Relaxed structures: bilayer Bi3Se4

The layers stand free in vacuum.

One layer alone (Bi3Se4), relaxed in r2SCAN+rVV10:
7
Lattice="4.3038 0 0 -2.1519 3.7272 0 0 0 37.8" pbc="T T F"
Se 2.152 1.242 20.24
Bi 0 2.485 21.628
Se 0 0 23.611
Bi 2.152 1.242 25.244
Se 0 2.485 26.879
Bi 0 0 28.859
Se 2.152 1.242 30.248
